Relaxed surfaces of SiCr7LaCa7O32 (I222)

Miller indices refer to the conventional cell with roughly a = 10.2 Å, b = 20.5 Å, c = 6.3 Å. A slab's termination, or an adsorbate's site, needn't be the most stable one. Unless it was free, the lattice is the bulk crystal's, which may come from another functional.

A (120) slab with H added as an adsorbate (14 Ca, 14 Cr, 1 H, 2 La, 64 O and 2 Si atoms, net moment 1 μB), relaxed in r2SCAN+U with the first 40 atoms held:
97
Lattice="6.2876 0 0 0 28.9985 0 0 0 21.991" pbc="T T F"
O 2.594 0.132 6.596
O 2.586 14.509 6.56
O 2.593 21.649 6.605
O 2.143 3.652 6.652
O 2.576 7.309 6.663
O 2.148 10.884 6.71
O 2.15 18.159 6.697
O 2.236 25.4 6.667
O 0.541 15.814 7.748
O 0.517 23.017 7.669
O 0.52 27.776 7.677
Cr 1.546 0.089 7.807
O 0.523 1.376 7.799
O 4.194 4.955 7.837
O 0.521 5.991 7.824
O 0.544 13.213 7.765
Cr 1.56 14.515 7.786
O 0.521 20.418 7.822
Cr 1.543 21.707 7.815
O 4.176 2.35 7.864
Cr 3.165 3.656 7.889
Cr 1.546 7.288 7.893
O 0.526 8.591 7.875
O 4.19 9.597 7.919
Cr 3.171 10.901 7.944
O 4.198 12.197 7.882
O 4.203 16.849 7.869
Cr 3.169 18.142 7.935
O 4.176 19.451 7.922
Ca 0.034 3.681 8.03
Ca 4.67 7.274 8.043
Ca 4.718 14.522 8.048
Ca 4.634 21.835 7.996
O 4.174 24.109 7.958
La 0.006 25.397 8.005
O 4.175 26.689 7.959
Ca 4.636 28.964 7.987
Ca 0.044 10.902 8.086
Ca 0.037 18.117 8.072
Si 3.199 25.4 8.05
O 2.55 14.523 9.126
O 2.486 0.039 9.165
O 2.173 3.672 9.222
O 2.526 7.257 9.23
O 2.482 21.769 9.172
O 2.097 25.399 9.239
O 2.182 10.931 9.28
O 2.172 18.115 9.266
O 5.317 21.805 10.227
O 5.327 28.99 10.216
O 5.67 3.66 10.267
O 5.316 7.245 10.274
O 5.623 10.884 10.332
O 5.24 14.501 10.271
O 5.614 18.165 10.328
O 5.687 25.393 10.356
Ca 3.188 0.017 11.41
Ca 3.181 21.797 11.419
Ca 1.575 25.396 11.442
Ca 1.525 3.65 11.453
Ca 3.177 7.239 11.466
Ca 1.477 10.983 11.512
Si 0.059 14.544 11.454
La 3.125 14.507 11.46
O 1.061 15.819 11.526
Ca 1.493 18.074 11.482
Cr 0.028 0.016 11.552
O 1.043 1.321 11.58
O 3.669 2.326 11.621
Cr 4.69 3.629 11.604
Cr 0.02 7.266 11.607
O 1.024 8.576 11.634
O 1.032 13.252 11.566
O 1.034 20.462 11.581
Cr 0.027 21.773 11.559
O 1.061 23.066 11.617
O 1.057 27.72 11.613
O 3.665 4.926 11.675
O 1.054 5.969 11.659
O 3.665 9.535 11.693
Cr 4.679 10.827 11.688
Cr 4.686 18.199 11.692
O 3.691 19.507 11.733
O 3.685 24.099 11.741
Cr 4.704 25.399 11.706
O 3.689 26.701 11.73
O 3.646 12.13 11.821
O 3.637 16.914 11.797
O 5.291 0.03 12.786
O 5.721 3.608 12.834
O 5.285 7.265 12.845
O 5.331 14.645 12.82
O 5.298 21.766 12.8
O 5.726 10.788 12.903
O 5.742 18.171 12.909
O 5.731 25.403 12.932
H 5.522 15.425 13.351

A (120) slab with H added as an adsorbate (14 Ca, 14 Cr, 1 H, 2 La, 64 O and 2 Si atoms, net moment 1 μB), relaxed in r2SCAN+U with the first 40 atoms held:
97
Lattice="6.2876 0 0 0 28.9985 0 0 0 21.991" pbc="T T F"
O 2.594 0.132 6.596
O 2.586 14.509 6.56
O 2.593 21.649 6.605
O 2.143 3.652 6.652
O 2.576 7.309 6.663
O 2.148 10.884 6.71
O 2.15 18.159 6.697
O 2.236 25.4 6.667
O 0.541 15.814 7.748
O 0.517 23.017 7.669
O 0.52 27.776 7.677
Cr 1.546 0.089 7.807
O 0.523 1.376 7.799
O 4.194 4.955 7.837
O 0.521 5.991 7.824
O 0.544 13.213 7.765
Cr 1.56 14.515 7.786
O 0.521 20.418 7.822
Cr 1.543 21.707 7.815
O 4.176 2.35 7.864
Cr 3.165 3.656 7.889
Cr 1.546 7.288 7.893
O 0.526 8.591 7.875
O 4.19 9.597 7.919
Cr 3.171 10.901 7.944
O 4.198 12.197 7.882
O 4.203 16.849 7.869
Cr 3.169 18.142 7.935
O 4.176 19.451 7.922
Ca 0.034 3.681 8.03
Ca 4.67 7.274 8.043
Ca 4.718 14.522 8.048
Ca 4.634 21.835 7.996
O 4.174 24.109 7.958
La 0.006 25.397 8.005
O 4.175 26.689 7.959
Ca 4.636 28.964 7.987
Ca 0.044 10.902 8.086
Ca 0.037 18.117 8.072
Si 3.199 25.4 8.05
O 2.533 14.556 9.14
O 2.485 0.036 9.165
O 2.173 3.668 9.222
O 2.526 7.252 9.23
O 2.481 21.771 9.174
O 2.097 25.395 9.24
O 2.179 10.917 9.275
O 2.162 18.117 9.267
O 5.306 14.496 10.234
O 5.32 21.822 10.231
O 5.325 28.98 10.216
O 5.671 3.639 10.267
O 5.316 7.207 10.276
O 5.642 10.82 10.312
O 5.633 18.167 10.311
O 5.687 25.399 10.358
Ca 3.184 0.022 11.41
Ca 1.508 18.218 11.447
Ca 3.177 21.835 11.417
Ca 1.578 25.422 11.442
Ca 1.53 3.638 11.455
Ca 3.169 7.199 11.467
Ca 1.47 10.938 11.504
La 3.21 14.438 11.535
Cr 0.024 0.012 11.553
O 1.04 1.315 11.577
O 3.668 2.305 11.621
Cr 4.694 3.605 11.606
Cr 0.014 7.227 11.612
O 1.014 8.538 11.648
O 1.079 13.235 11.572
Si 6.197 14.341 11.584
O 1.041 20.5 11.603
Cr 0.02 21.806 11.566
O 1.048 23.098 11.615
O 1.058 27.718 11.618
O 3.668 4.899 11.68
O 1.056 5.934 11.658
O 3.677 9.455 11.679
Cr 4.672 10.762 11.652
O 3.61 12.038 11.72
O 3.582 16.956 11.722
Cr 4.668 18.207 11.653
O 3.696 19.536 11.683
O 3.678 24.113 11.741
Cr 4.705 25.409 11.707
O 3.693 26.711 11.73
O 0.843 15.804 11.899
H 0.402 16.11 12.71
O 5.291 0.028 12.788
O 5.723 3.58 12.836
O 5.28 7.213 12.848
O 5.122 14.36 12.775
O 5.289 21.806 12.803
O 5.699 10.777 12.883
O 5.716 18.17 12.878
O 5.728 25.409 12.934

A (120) slab with H added as an adsorbate (14 Ca, 14 Cr, 1 H, 2 La, 64 O and 2 Si atoms, net moment 1 μB), relaxed in r2SCAN+U with the first 40 atoms held:
97
Lattice="6.2876 0 0 0 28.9985 0 0 0 21.991" pbc="T T F"
O 2.594 0.132 6.596
O 2.586 14.509 6.56
O 2.593 21.649 6.605
O 2.143 3.652 6.652
O 2.576 7.309 6.663
O 2.148 10.884 6.71
O 2.15 18.159 6.697
O 2.236 25.4 6.667
O 0.541 15.814 7.748
O 0.517 23.017 7.669
O 0.52 27.776 7.677
Cr 1.546 0.089 7.807
O 0.523 1.376 7.799
O 4.194 4.955 7.837
O 0.521 5.991 7.824
O 0.544 13.213 7.765
Cr 1.56 14.515 7.786
O 0.521 20.418 7.822
Cr 1.543 21.707 7.815
O 4.176 2.35 7.864
Cr 3.165 3.656 7.889
Cr 1.546 7.288 7.893
O 0.526 8.591 7.875
O 4.19 9.597 7.919
Cr 3.171 10.901 7.944
O 4.198 12.197 7.882
O 4.203 16.849 7.869
Cr 3.169 18.142 7.935
O 4.176 19.451 7.922
Ca 0.034 3.681 8.03
Ca 4.67 7.274 8.043
Ca 4.718 14.522 8.048
Ca 4.634 21.835 7.996
O 4.174 24.109 7.958
La 0.006 25.397 8.005
O 4.175 26.689 7.959
Ca 4.636 28.964 7.987
Ca 0.044 10.902 8.086
Ca 0.037 18.117 8.072
Si 3.199 25.4 8.05
O 2.551 14.527 9.125
O 2.486 0.04 9.165
O 2.173 3.673 9.222
O 2.526 7.258 9.23
O 2.481 21.773 9.172
O 2.097 25.398 9.239
O 2.182 10.929 9.279
O 2.172 18.111 9.266
O 5.327 -0.001 10.216
O 5.319 21.818 10.225
O 5.67 3.667 10.267
O 5.317 7.251 10.275
O 5.626 10.891 10.33
O 5.241 14.498 10.278
O 5.618 18.162 10.321
O 5.687 25.403 10.356
Ca 3.188 0.028 11.41
Ca 3.183 21.813 11.416
Ca 1.575 25.406 11.442
Ca 1.526 3.658 11.453
Ca 3.177 7.248 11.466
Ca 1.48 10.986 11.509
Si 0.058 14.538 11.461
La 3.123 14.519 11.459
O 1.054 15.819 11.548
Ca 1.484 18.08 11.482
Cr 0.028 0.026 11.552
O 1.045 1.33 11.578
O 3.669 2.336 11.623
Cr 4.69 3.639 11.604
Cr 0.02 7.273 11.608
O 1.026 8.581 11.634
O 1.044 13.256 11.564
O 1.029 20.471 11.579
Cr 0.027 21.783 11.558
O 1.063 23.075 11.617
O 1.056 27.729 11.615
O 3.665 4.935 11.673
O 1.053 5.976 11.661
O 3.668 9.542 11.695
Cr 4.681 10.837 11.685
Cr 4.681 18.216 11.679
O 3.686 19.524 11.701
O 3.685 24.113 11.742
Cr 4.705 25.412 11.705
O 3.69 26.713 11.729
O 3.646 12.137 11.809
O 3.633 16.931 11.796
O 5.292 0.043 12.786
O 5.721 3.618 12.834
O 5.285 7.273 12.845
O 5.321 14.608 12.822
O 5.297 21.779 12.798
O 5.726 10.805 12.902
O 5.733 18.208 12.898
O 5.731 25.414 12.931
H 5.577 15.289 13.449

A (120) slab (14 Ca, 14 Cr, 2 La, 64 O and 2 Si atoms, net moment 2 μB), relaxed in r2SCAN+U with the first 40 atoms held:
96
Lattice="6.2876 0 0 0 28.9985 0 0 0 21.991" pbc="T T F"
O 2.594 0.132 6.596
O 2.586 14.509 6.56
O 2.593 21.649 6.605
O 2.143 3.652 6.652
O 2.576 7.309 6.663
O 2.148 10.884 6.71
O 2.15 18.159 6.697
O 2.236 25.4 6.667
O 0.541 15.814 7.748
O 0.517 23.017 7.669
O 0.52 27.776 7.677
Cr 1.546 0.089 7.807
O 0.523 1.376 7.799
O 4.194 4.955 7.837
O 0.521 5.991 7.824
O 0.544 13.213 7.765
Cr 1.56 14.515 7.786
O 0.521 20.418 7.822
Cr 1.543 21.707 7.815
O 4.176 2.35 7.864
Cr 3.165 3.656 7.889
Cr 1.546 7.288 7.893
O 0.526 8.591 7.875
O 4.19 9.597 7.919
Cr 3.171 10.901 7.944
O 4.198 12.197 7.882
O 4.203 16.849 7.869
Cr 3.169 18.142 7.935
O 4.176 19.451 7.922
Ca 0.034 3.681 8.03
Ca 4.67 7.274 8.043
Ca 4.718 14.522 8.048
Ca 4.634 21.835 7.996
O 4.174 24.109 7.958
La 0.006 25.397 8.005
O 4.175 26.689 7.959
Ca 4.636 28.964 7.987
Ca 0.044 10.902 8.086
Ca 0.037 18.117 8.072
Si 3.199 25.4 8.05
O 2.543 14.526 9.135
O 2.485 0.039 9.165
O 2.173 3.673 9.222
O 2.526 7.258 9.23
O 2.481 21.774 9.172
O 2.097 25.398 9.239
O 2.183 10.927 9.28
O 2.174 18.104 9.267
O 5.317 21.818 10.222
O 5.326 28.995 10.215
O 5.67 3.665 10.266
O 5.317 7.251 10.275
O 5.63 10.885 10.332
O 5.241 14.517 10.251
O 5.624 18.147 10.317
O 5.687 25.397 10.355
Ca 3.188 0.021 11.41
Si 0.057 14.517 11.439
Ca 3.18 21.805 11.417
Ca 1.574 25.399 11.443
Ca 1.526 3.649 11.454
Ca 3.179 7.242 11.467
Ca 1.495 10.956 11.509
O 1.037 13.231 11.527
La 3.151 14.523 11.484
O 1.026 15.811 11.534
Ca 1.488 18.086 11.493
Cr 0.027 0.022 11.551
O 1.046 1.325 11.578
O 3.67 2.332 11.621
Cr 4.69 3.635 11.603
Cr 0.021 7.267 11.607
O 1.033 8.573 11.633
O 1.031 20.47 11.567
Cr 0.024 21.779 11.555
O 1.058 23.072 11.622
O 1.054 27.724 11.612
O 3.664 4.932 11.673
O 1.05 5.968 11.658
O 3.667 9.548 11.697
Cr 4.692 10.834 11.691
Cr 4.685 18.214 11.673
O 3.664 19.504 11.666
O 3.684 24.107 11.74
Cr 4.703 25.406 11.704
O 3.688 26.708 11.727
O 3.668 12.146 11.825
O 3.657 16.906 11.818
O 5.292 0.038 12.785
O 5.72 3.614 12.834
O 5.287 7.271 12.844
O 5.383 14.521 12.824
O 5.292 21.761 12.792
O 5.742 10.787 12.901
O 5.734 18.272 12.884
O 5.729 25.411 12.93
